Relaxed surfaces of FHZn9O9 (Pm)

Miller indices refer to the conventional cell with roughly a = 26.9 Å, b = 3.2 Å, c = 5.2 Å, beta = 95.0°. A slab's termination, or an adsorbate's site, needn't be the most stable one. Unless it was free, the lattice is the bulk crystal's, which may come from another functional.

A (100) slab (2 F, 2 H, 18 O and 18 Zn atoms), relaxed in r2SCAN+D3(BJ) with the first 28 atoms held:
40
Lattice="3.2142 0 0 0 5.2327 0 0 0 40.5866" pbc="T T F"
Zn 1.607 0.458 11.364
O 1.607 2.429 11.491
O 0 5.055 12.328
Zn 0 3.085 12.411
Zn 0 0.454 14.193
O 0 2.426 14.251
O 1.607 5.047 15.134
Zn 1.607 3.075 15.172
Zn 1.607 0.452 16.996
O 1.607 2.425 17.023
Zn 0 3.075 17.943
O 0 5.044 17.927
Zn 0 0.444 19.795
O 0 2.419 19.801
Zn 1.607 3.032 20.71
O 1.607 5.057 20.702
O 1.607 3.013 22.673
Zn 1.607 5.038 22.662
O 0 0.42 23.567
Zn 0 2.395 23.583
Zn 0 4.993 25.421
O 0 3.025 25.454
O 1.607 0.413 26.336
Zn 1.607 2.386 26.392
Zn 1.607 4.986 28.176
O 1.607 3.016 28.258
O 0 0.41 29.096
Zn 0 2.382 29.222
F 0 4.267 7.176
H 0 2.945 7.876
Zn 0 0.336 8.51
O 0 2.313 8.678
Zn 1.607 3.065 9.635
O 1.607 5.016 9.552
O 0 3.057 31.034
Zn 0 5.007 30.952
O 1.607 0.527 31.908
Zn 1.607 2.505 32.076
H 1.607 5.128 32.711
F 1.607 3.806 33.41

A (100) slab (2 F, 2 H, 18 O and 18 Zn atoms), relaxed in r2SCAN+D3(BJ) with the first 24 atoms held:
40
Lattice="3.2142 0 0 0 5.2327 0 0 0 38.6435" pbc="T T F"
Zn 1.607 4.986 12.484
O 1.607 3.016 12.567
O 0 0.41 13.404
Zn 0 2.382 13.53
Zn 0 4.922 15.2
O 0 2.998 15.394
O 1.607 0.432 16.086
Zn 1.607 2.422 16.48
H 1.607 5.187 16.946
F 0 1.802 17.934
F 1.607 3.88 17.925
H 0 0.495 18.912
Zn 0 3.26 19.378
O 0 0.018 19.772
O 1.607 2.685 20.465
Zn 1.607 0.76 20.659
Zn 1.607 3.301 22.328
O 1.607 0.039 22.455
O 0 2.666 23.292
Zn 0 0.696 23.375
O 0 0.037 25.214
Zn 0 3.297 25.157
Zn 1.607 0.685 26.136
O 1.607 2.657 26.098
O 1.607 3.011 6.972
Zn 1.607 4.827 7.26
Zn 0 2.394 7.798
O 0 0.424 7.875
O 0 3.032 9.745
Zn 0 4.991 9.774
O 1.607 0.429 10.647
Zn 1.607 2.409 10.68
O 1.607 0.018 27.983
Zn 1.607 3.271 27.982
Zn 0 0.687 28.859
O 0 2.646 28.911
O 0 0.023 30.762
Zn 0 3.287 30.858
Zn 1.607 0.854 31.377
O 1.607 2.668 31.681

A (100) slab (4 F, 4 H, 36 O and 36 Zn atoms), relaxed in r2SCAN+D3(BJ) with the first 44 atoms held:
80
Lattice="3.2142 0 0 0 5.2327 0 0 0 67.242" pbc="T T F"
Zn 0 0.444 19.795
O 0 2.419 19.801
Zn 1.607 3.032 20.71
O 1.607 5.057 20.702
O 1.607 3.013 22.673
Zn 1.607 5.038 22.662
O 0 0.42 23.567
Zn 0 2.395 23.583
Zn 0 4.993 25.421
O 0 3.025 25.454
O 1.607 0.413 26.336
Zn 1.607 2.386 26.392
Zn 1.607 4.986 28.176
O 1.607 3.016 28.258
O 0 0.41 29.096
Zn 0 2.382 29.222
Zn 0 4.922 30.892
O 0 2.998 31.085
O 1.607 0.432 31.778
Zn 1.607 2.422 32.172
H 1.607 5.187 32.638
F 0 1.802 33.625
F 1.607 3.88 33.617
H 0 0.495 34.604
Zn 0 3.26 35.07
O 0 0.018 35.464
O 1.607 2.685 36.157
Zn 1.607 0.76 36.35
Zn 1.607 3.301 38.02
O 1.607 0.039 38.146
O 0 2.666 38.984
Zn 0 0.696 39.067
Zn 0 3.297 40.849
O 0 0.037 40.906
Zn 1.607 0.685 41.827
O 1.607 2.657 41.789
O 1.607 0.036 43.679
Zn 1.607 3.296 43.652
Zn 0 0.685 44.599
O 0 2.654 44.582
O 0 0.03 46.456
Zn 0 3.288 46.451
Zn 1.607 0.643 47.365
O 1.607 2.668 47.357
F 0 4.293 7.178
H 0 2.943 7.833
Zn 0 0.338 8.536
O 0 2.315 8.638
Zn 1.607 3.069 9.58
O 1.607 5.021 9.582
Zn 1.607 0.432 11.421
O 1.607 2.411 11.42
Zn 0 3.057 12.363
O 0 5.029 12.366
Zn 0 0.44 14.219
O 0 2.415 14.219
Zn 1.607 3.059 15.151
O 1.607 5.032 15.151
Zn 1.607 0.445 17.007
O 1.607 2.419 17.011
Zn 0 3.067 17.937
O 0 5.036 17.933
O 1.607 0.622 49.324
Zn 1.607 2.647 49.321
Zn 0 0.002 50.229
O 0 3.26 50.235
O 0 0.641 52.093
Zn 0 2.61 52.096
Zn 1.607 0.001 53.022
O 1.607 3.259 53.023
O 1.607 0.645 54.876
Zn 1.607 2.617 54.88
Zn 0 0.01 55.82
O 0 3.263 55.821
O 0 0.654 57.66
Zn 0 2.606 57.662
O 1.607 3.359 58.604
Zn 1.607 0.104 58.707
H 1.607 2.732 59.409
F 1.607 1.382 60.065
